Relaxed structures from a DFT study of pyridine adsorbed on AlN(0001), with NH2 on three in four of the top Al atoms and NH3 on the rest

They can include metastable forms and reference structures, such as a clean host or a free molecule. Learned potentials proposed many of the starting structures, and made any amorphous part.

A slab (Al48C5H41N61), relaxed in r2SCAN+rVV10 with the first 57 atoms held:
155
Lattice="10.7517 0 0 -5.3759 9.3113 0 0 0 33" pbc="T T F"
H 1.787 0.009 5
H -0.886 1.552 5
H 1.786 3.095 5
H 7.163 3.113 5
H 4.49 4.656 5
H 1.787 6.216 5
H 7.163 6.199 5
H -0.885 7.759 5
H 1.787 9.303 5
N 7.169 0.002 6.022
N 4.48 1.552 6.023
N 9.854 1.552 6.022
N 1.793 3.106 6.022
N 7.169 3.103 6.022
N -0.896 4.656 6.023
N 4.478 4.656 6.022
N -3.583 6.209 6.023
N 1.793 6.206 6.022
N -0.897 7.76 6.023
N 4.48 7.759 6.023
N -3.583 9.31 6.023
Al 3.621 0.063 6.587
Al 0.896 1.552 6.617
Al 6.199 1.552 6.587
Al 3.62 3.041 6.587
Al -1.755 3.167 6.587
Al 0.823 4.656 6.587
Al 6.272 4.656 6.617
Al -1.755 6.144 6.587
Al 3.62 6.271 6.587
Al 0.896 7.76 6.617
Al 6.199 7.759 6.587
Al 3.621 9.248 6.587
N 3.584 0 8.482
N 8.96 0 8.482
N 0.896 1.552 8.482
N 6.272 1.552 8.482
N -1.792 3.104 8.482
N 3.584 3.104 8.482
N 0.896 4.656 8.482
N 6.272 4.656 8.482
N -1.792 6.207 8.482
N 3.584 6.207 8.482
N -4.48 7.759 8.482
N 0.896 7.759 8.482
Al 1.792 0 9.07
Al 7.168 0 9.07
Al -0.896 1.552 9.07
Al 4.48 1.552 9.07
Al 1.792 3.104 9.07
Al 7.168 3.104 9.07
Al -0.896 4.656 9.07
Al 4.48 4.656 9.07
Al -3.584 6.207 9.07
Al 1.792 6.207 9.07
Al -0.896 7.759 9.07
Al 4.48 7.759 9.07
N 1.79 0.006 10.948
N -0.89 1.553 10.948
N 7.165 3.111 10.947
N 7.164 6.204 10.948
N -0.89 7.758 10.948
N 1.789 9.306 10.947
N 4.478 1.553 10.957
N 1.789 3.103 10.953
N -0.894 4.657 10.957
N 4.482 4.655 10.953
N 1.792 6.211 10.954
N 4.48 7.758 10.957
Al 8.958 0.005 11.556
Al 0.898 1.554 11.583
Al 6.279 1.553 11.554
Al 3.579 3.109 11.569
Al 8.957 3.1 11.556
Al 0.901 4.659 11.57
Al 6.27 4.657 11.584
Al -1.797 6.212 11.56
Al 3.583 6.203 11.57
Al -4.473 7.762 11.559
Al 0.896 7.758 11.583
Al -1.793 9.304 11.558
N 8.958 0.007 13.432
N 6.281 1.552 13.429
N 8.956 3.1 13.433
N -1.802 6.212 13.439
N -4.471 7.766 13.439
N -1.79 9.3 13.436
N 0.899 1.555 13.463
N 3.576 3.102 13.456
N 0.897 4.665 13.459
N 6.267 4.658 13.465
N 3.59 6.205 13.458
N 0.896 7.757 13.463
Al 4.487 1.544 13.965
Al -0.906 4.655 13.975
Al 4.485 7.771 13.975
Al 1.799 0.008 14.071
Al 7.169 0.003 14.069
Al 9.854 1.552 14.071
Al 1.782 3.108 14.092
Al 7.17 3.103 14.069
Al 4.479 4.645 14.094
Al 1.8 6.218 14.091
Al 7.158 6.21 14.073
Al -0.893 7.751 14.074
N 7.111 0.001 15.931
N 1.878 0.069 15.934
N 4.525 1.453 15.893
N 9.881 1.5 15.933
N 1.65 3.138 15.938
N 7.201 3.151 15.933
N 4.522 4.545 15.937
N -0.983 4.663 15.914
N 7.071 6.242 15.939
N 1.911 6.312 15.938
N -0.872 7.65 15.94
N 4.538 7.846 15.913
H 5.369 0.918 16.177
H 3.665 0.975 16.212
H -0.069 2.06 16.232
H 6.314 3.57 16.222
H -1.864 4.194 16.199
H -0.966 5.648 16.229
H 5.38 7.34 16.231
H 1.825 8.338 16.224
H 4.574 8.846 16.19
H 1.091 0.572 16.33
H 4.58 2.388 16.297
H -0.185 4.141 16.286
H 7.056 5.304 16.326
H 3.689 7.418 16.291
H -0.039 8.079 16.329
H 7.898 0.456 16.378
H 9.093 1.962 16.373
H 7.182 2.238 16.373
H 1.839 4.011 16.409
H 2.616 5.735 16.376
H -2.858 6.657 16.364
H -1.627 8.169 16.375
H -3.558 8.466 16.369
H 2.048 2.396 16.497
H 3.758 4.176 16.484
H 5.019 5.228 16.49
H 1.087 6.326 16.523
H 5.338 4.098 18.811
H 2.094 1.573 18.915
N 3.645 2.925 18.852
C 4.971 3.082 18.915
C 3.174 1.682 18.972
C 3.983 0.564 19.143
C 5.864 2.031 19.083
H 6.93 2.223 19.106
C 5.358 0.742 19.193
H -1.835 8.889 19.216
H 0.649 9.206 19.302

A slab (Al48C5H41N61), relaxed in r2SCAN+rVV10 with the first 57 atoms held:
155
Lattice="10.7517 0 0 -5.3759 9.3113 0 0 0 33" pbc="T T F"
H 1.787 0.009 5
H -0.886 1.552 5
H 1.786 3.095 5
H 7.163 3.113 5
H 4.49 4.656 5
H 1.787 6.216 5
H 7.163 6.199 5
H -0.885 7.759 5
H 1.787 9.303 5
N 7.169 0.002 6.022
N 4.48 1.552 6.023
N 9.854 1.552 6.022
N 1.793 3.106 6.022
N 7.169 3.103 6.022
N -0.896 4.656 6.023
N 4.478 4.656 6.022
N -3.583 6.209 6.023
N 1.793 6.206 6.022
N -0.897 7.76 6.023
N 4.48 7.759 6.023
N -3.583 9.31 6.023
Al 3.621 0.063 6.587
Al 0.896 1.552 6.617
Al 6.199 1.552 6.587
Al 3.62 3.041 6.587
Al -1.755 3.167 6.587
Al 0.823 4.656 6.587
Al 6.272 4.656 6.617
Al -1.755 6.144 6.587
Al 3.62 6.271 6.587
Al 0.896 7.76 6.617
Al 6.199 7.759 6.587
Al 3.621 9.248 6.587
N 3.584 0 8.482
N 8.96 0 8.482
N 0.896 1.552 8.482
N 6.272 1.552 8.482
N -1.792 3.104 8.482
N 3.584 3.104 8.482
N 0.896 4.656 8.482
N 6.272 4.656 8.482
N -1.792 6.207 8.482
N 3.584 6.207 8.482
N -4.48 7.759 8.482
N 0.896 7.759 8.482
Al 1.792 0 9.07
Al 7.168 0 9.07
Al -0.896 1.552 9.07
Al 4.48 1.552 9.07
Al 1.792 3.104 9.07
Al 7.168 3.104 9.07
Al -0.896 4.656 9.07
Al 4.48 4.656 9.07
Al -3.584 6.207 9.07
Al 1.792 6.207 9.07
Al -0.896 7.759 9.07
Al 4.48 7.759 9.07
N 1.79 0.007 10.946
N 1.785 3.103 10.95
N 7.163 6.204 10.945
N -0.889 7.757 10.947
N -0.893 1.549 10.953
N 4.481 1.553 10.957
N 7.17 3.107 10.951
N -0.895 4.654 10.959
N 4.484 4.651 10.95
N 1.793 6.212 10.95
N 4.478 7.76 10.957
N 1.788 9.309 10.953
Al 8.954 0.003 11.568
Al 0.895 1.554 11.584
Al 6.278 1.556 11.568
Al 3.574 3.105 11.562
Al 8.96 3.096 11.569
Al 0.903 4.661 11.567
Al 6.273 4.654 11.578
Al -1.797 6.211 11.554
Al 3.584 6.2 11.562
Al -4.473 7.762 11.553
Al 0.898 7.759 11.584
Al -1.793 9.304 11.553
N 3.561 3.097 13.443
N -1.804 6.211 13.43
N 3.596 6.193 13.444
N -4.471 7.766 13.428
N -1.791 9.298 13.428
N 0.896 1.554 13.464
N 6.273 1.564 13.453
N -1.783 3.095 13.456
N 0.902 4.675 13.452
N 6.275 4.654 13.454
N 0.898 7.758 13.464
N 3.572 9.307 13.454
Al 4.47 1.546 13.967
Al -0.897 4.665 13.972
Al 4.489 7.754 13.968
Al 1.8 0.003 14.064
Al 7.153 0.005 14.09
Al 9.859 1.537 14.091
Al 1.769 3.115 14.09
Al 7.177 3.114 14.091
Al 4.487 4.63 14.063
Al 1.812 6.223 14.088
Al 7.16 6.212 14.064
Al -0.897 7.75 14.065
N 1.861 0.08 15.93
N 6.999 0.053 15.936
N 9.884 1.371 15.937
N 4.416 1.472 15.898
N 1.582 3.131 15.931
N 7.296 3.216 15.938
N 4.542 4.427 15.891
N -0.928 4.748 15.905
N 7.046 6.227 15.929
N 1.943 6.365 15.933
N -0.863 7.645 15.928
N 4.565 7.723 15.902
H 0.993 0.521 16.234
H 5.207 0.895 16.21
H 3.517 1.029 16.179
H -1.822 4.351 16.221
H 7.061 5.257 16.241
H -0.866 5.751 16.181
H 5.404 7.168 16.176
H 3.689 7.308 16.243
H -0.038 8.153 16.245
H 4.659 8.692 16.228
H 4.507 2.428 16.257
H -0.144 4.198 16.269
H 7.178 0.917 16.425
H 9.042 1.087 16.415
H 1.834 2.298 16.447
H 7.959 2.631 16.426
H 3.677 4.201 16.361
H 2.509 5.69 16.428
H -2.904 6.641 16.39
H -1.631 8.119 16.389
H -3.538 8.482 16.38
H -0.371 2.071 16.474
H 6.437 3.302 16.468
H 1.812 3.93 16.503
H 5.056 5.075 16.471
H 1.101 6.511 16.475
H 1.977 8.575 16.464
H 2.765 2.42 18.833
N 3.011 4.464 18.842
H 3.472 6.469 18.879
C 3.488 3.223 18.952
C 3.882 5.467 18.977
C 4.826 2.931 19.19
C 5.239 5.282 19.207
H 5.154 1.901 19.261
C 5.722 3.984 19.313
H 5.902 6.136 19.284
H 6.776 3.799 19.48

A slab (Al48C5H41N61), relaxed in r2SCAN+rVV10 with the first 57 atoms held:
155
Lattice="10.7517 0 0 -5.3759 9.3113 0 0 0 33" pbc="T T F"
H 1.787 0.009 5
H -0.886 1.552 5
H 1.786 3.095 5
H 7.163 3.113 5
H 4.49 4.656 5
H 1.787 6.216 5
H 7.163 6.199 5
H -0.885 7.759 5
H 1.787 9.303 5
N 7.169 0.002 6.022
N 4.48 1.552 6.023
N 9.854 1.552 6.022
N 1.793 3.106 6.022
N 7.169 3.103 6.022
N -0.896 4.656 6.023
N 4.478 4.656 6.022
N -3.583 6.209 6.023
N 1.793 6.206 6.022
N -0.897 7.76 6.023
N 4.48 7.759 6.023
N -3.583 9.31 6.023
Al 3.621 0.063 6.587
Al 0.896 1.552 6.617
Al 6.199 1.552 6.587
Al 3.62 3.041 6.587
Al -1.755 3.167 6.587
Al 0.823 4.656 6.587
Al 6.272 4.656 6.617
Al -1.755 6.144 6.587
Al 3.62 6.271 6.587
Al 0.896 7.76 6.617
Al 6.199 7.759 6.587
Al 3.621 9.248 6.587
N 3.584 0 8.482
N 8.96 0 8.482
N 0.896 1.552 8.482
N 6.272 1.552 8.482
N -1.792 3.104 8.482
N 3.584 3.104 8.482
N 0.896 4.656 8.482
N 6.272 4.656 8.482
N -1.792 6.207 8.482
N 3.584 6.207 8.482
N -4.48 7.759 8.482
N 0.896 7.759 8.482
Al 1.792 0 9.07
Al 7.168 0 9.07
Al -0.896 1.552 9.07
Al 4.48 1.552 9.07
Al 1.792 3.104 9.07
Al 7.168 3.104 9.07
Al -0.896 4.656 9.07
Al 4.48 4.656 9.07
Al -3.584 6.207 9.07
Al 1.792 6.207 9.07
Al -0.896 7.759 9.07
Al 4.48 7.759 9.07
N 1.79 0.007 10.946
N 7.163 6.203 10.946
N -0.889 7.756 10.945
N -0.892 1.549 10.952
N 4.481 1.554 10.958
N 1.786 3.103 10.95
N 7.169 3.109 10.952
N -0.894 4.654 10.958
N 4.484 4.652 10.95
N 1.794 6.213 10.951
N 4.478 7.759 10.958
N 1.788 9.309 10.952
Al 8.954 0.003 11.568
Al 0.896 1.554 11.582
Al 6.279 1.556 11.566
Al 3.575 3.108 11.565
Al 8.961 3.097 11.568
Al 0.903 4.662 11.566
Al 6.27 4.654 11.583
Al -1.797 6.211 11.554
Al 3.585 6.199 11.566
Al -4.473 7.762 11.553
Al 0.898 7.759 11.583
Al -1.793 9.303 11.551
N 6.277 1.564 13.45
N 3.563 3.101 13.448
N -1.803 6.211 13.429
N 3.597 6.193 13.45
N -4.47 7.766 13.428
N -1.79 9.297 13.426
N 0.897 1.553 13.461
N -1.782 3.095 13.453
N 0.903 4.675 13.451
N 6.269 4.655 13.462
N 0.898 7.76 13.462
N 3.573 9.307 13.453
Al 4.474 1.546 13.958
Al -0.897 4.665 13.97
Al 4.49 7.756 13.97
Al 1.801 0.003 14.061
Al 7.155 0.006 14.09
Al 9.86 1.537 14.089
Al 1.769 3.112 14.086
Al 7.179 3.114 14.088
Al 4.482 4.631 14.088
Al 1.81 6.225 14.085
Al 7.161 6.212 14.064
Al -0.896 7.75 14.065
N 7.01 0.047 15.935
N 1.871 0.082 15.925
N 9.892 1.376 15.935
N 4.418 1.468 15.88
N 1.579 3.145 15.929
N 7.305 3.217 15.934
N 4.548 4.463 15.926
N -0.921 4.742 15.903
N 7.059 6.227 15.929
N 1.956 6.36 15.928
N -0.857 7.643 15.93
N 4.581 7.741 15.902
H 1.016 0.542 16.237
H 5.203 0.89 16.203
H 3.519 1.022 16.159
H -1.81 4.339 16.222
H 7.095 5.255 16.235
H -0.862 5.744 16.181
H 5.416 7.186 16.179
H -0.024 8.143 16.241
H 4.683 8.714 16.216
H 4.504 2.413 16.262
H -0.129 4.192 16.256
H 3.711 7.338 16.264
H 7.162 0.902 16.448
H 9.05 1.094 16.415
H 7.96 2.613 16.408
H 1.862 3.972 16.433
H 2.591 5.719 16.384
H -2.891 6.652 16.381
H -1.616 8.134 16.39
H -3.535 8.489 16.381
H -0.361 2.078 16.467
H 1.882 2.342 16.465
H 6.443 3.285 16.461
H 3.751 4.19 16.482
H 5.117 5.095 16.472
H 1.129 6.461 16.502
H 1.975 8.561 16.457
H 2.056 1.623 18.879
N 3.682 2.885 18.875
H 5.438 3.962 18.888
C 3.139 1.669 18.951
C 5.013 2.964 18.954
C 3.88 0.501 19.095
C 5.842 1.859 19.099
H -1.995 8.852 19.132
C 5.262 0.598 19.167
H 6.917 1.988 19.152
H 0.499 9.021 19.263

A slab (Al48C5H41N61), relaxed in r2SCAN+rVV10 with the first 57 atoms held:
155
Lattice="10.7517 0 0 -5.3759 9.3113 0 0 0 33" pbc="T T F"
H 1.787 0.009 5
H -0.886 1.552 5
H 1.786 3.095 5
H 7.163 3.113 5
H 4.49 4.656 5
H 1.787 6.216 5
H 7.163 6.199 5
H -0.885 7.759 5
H 1.787 9.303 5
N 7.169 0.002 6.022
N 4.48 1.552 6.023
N 9.854 1.552 6.022
N 1.793 3.106 6.022
N 7.169 3.103 6.022
N -0.896 4.656 6.023
N 4.478 4.656 6.022
N -3.583 6.209 6.023
N 1.793 6.206 6.022
N -0.897 7.76 6.023
N 4.48 7.759 6.023
N -3.583 9.31 6.023
Al 3.621 0.063 6.587
Al 0.896 1.552 6.617
Al 6.199 1.552 6.587
Al 3.62 3.041 6.587
Al -1.755 3.167 6.587
Al 0.823 4.656 6.587
Al 6.272 4.656 6.617
Al -1.755 6.144 6.587
Al 3.62 6.271 6.587
Al 0.896 7.76 6.617
Al 6.199 7.759 6.587
Al 3.621 9.248 6.587
N 3.584 0 8.482
N 8.96 0 8.482
N 0.896 1.552 8.482
N 6.272 1.552 8.482
N -1.792 3.104 8.482
N 3.584 3.104 8.482
N 0.896 4.656 8.482
N 6.272 4.656 8.482
N -1.792 6.207 8.482
N 3.584 6.207 8.482
N -4.48 7.759 8.482
N 0.896 7.759 8.482
Al 1.792 0 9.07
Al 7.168 0 9.07
Al -0.896 1.552 9.07
Al 4.48 1.552 9.07
Al 1.792 3.104 9.07
Al 7.168 3.104 9.07
Al -0.896 4.656 9.07
Al 4.48 4.656 9.07
Al -3.584 6.207 9.07
Al 1.792 6.207 9.07
Al -0.896 7.759 9.07
Al 4.48 7.759 9.07
N 1.791 0.005 10.945
N 1.795 6.213 10.95
N 7.163 6.203 10.946
N -0.888 7.756 10.947
N -0.894 1.548 10.951
N 4.481 1.553 10.957
N 1.786 3.103 10.95
N 7.169 3.108 10.953
N -0.895 4.654 10.957
N 4.484 4.652 10.95
N 4.478 7.759 10.959
N 1.788 9.309 10.953
Al 8.953 0.003 11.569
Al 0.894 1.551 11.578
Al 6.278 1.555 11.568
Al 3.577 3.107 11.562
Al 8.961 3.097 11.568
Al 0.903 4.663 11.563
Al 6.271 4.654 11.583
Al -1.797 6.212 11.554
Al 3.585 6.199 11.568
Al -4.474 7.762 11.554
Al 0.899 7.758 11.585
Al -1.792 9.304 11.552
N 3.567 3.099 13.443
N 0.903 4.678 13.445
N -1.803 6.212 13.43
N -4.47 7.767 13.43
N -1.79 9.299 13.428
N 0.894 1.549 13.454
N 6.275 1.564 13.454
N -1.781 3.096 13.454
N 6.271 4.654 13.463
N 3.597 6.192 13.453
N 0.899 7.757 13.466
N 3.572 9.307 13.456
Al 4.472 1.546 13.967
Al -0.896 4.666 13.969
Al 4.489 7.756 13.972
Al 1.8 0.004 14.063
Al 7.154 0.004 14.091
Al 9.861 1.538 14.092
Al 1.768 3.109 14.065
Al 7.18 3.114 14.089
Al 4.485 4.63 14.085
Al 1.813 6.221 14.094
Al 7.16 6.213 14.065
Al -0.897 7.75 14.065
N 1.873 0.093 15.927
N 6.998 0.064 15.937
N 9.891 1.385 15.939
N 4.408 1.492 15.9
N 1.569 3.166 15.893
N 7.297 3.223 15.935
N 4.54 4.444 15.929
N -0.933 4.749 15.903
N 7.05 6.236 15.928
N 1.921 6.37 15.936
N -0.863 7.657 15.93
N 4.576 7.743 15.905
H 1.029 0.57 16.242
H 5.201 0.925 16.223
H 3.509 1.042 16.174
H 4.486 2.455 16.246
H -1.83 4.353 16.213
H 7.075 5.267 16.245
H -0.867 5.75 16.182
H 5.414 7.187 16.18
H -0.045 8.184 16.237
H 4.68 8.716 16.219
H -0.151 4.192 16.26
H 3.708 7.34 16.27
H 7.176 0.934 16.416
H 9.056 1.106 16.431
H 7.955 2.635 16.425
H 1.793 4.035 16.356
H 3.667 4.281 16.412
H -2.906 6.661 16.39
H -1.637 8.133 16.378
H -3.55 8.502 16.387
H -0.35 2.083 16.466
H 1.879 2.404 16.48
H 6.436 3.312 16.461
H 5.075 5.106 16.477
H 2.507 5.777 16.506
H 1.079 6.569 16.461
H 1.978 8.594 16.473
H 4.194 3.28 18.824
C 3.116 3.214 18.945
N 2.449 4.369 18.878
C 1.123 4.316 19.02
H 0.598 5.267 18.958
C 2.503 1.981 19.131
H 3.095 1.074 19.151
C 0.417 3.136 19.22
C 1.122 1.942 19.267
H -0.662 3.157 19.32
H 0.607 0.997 19.398
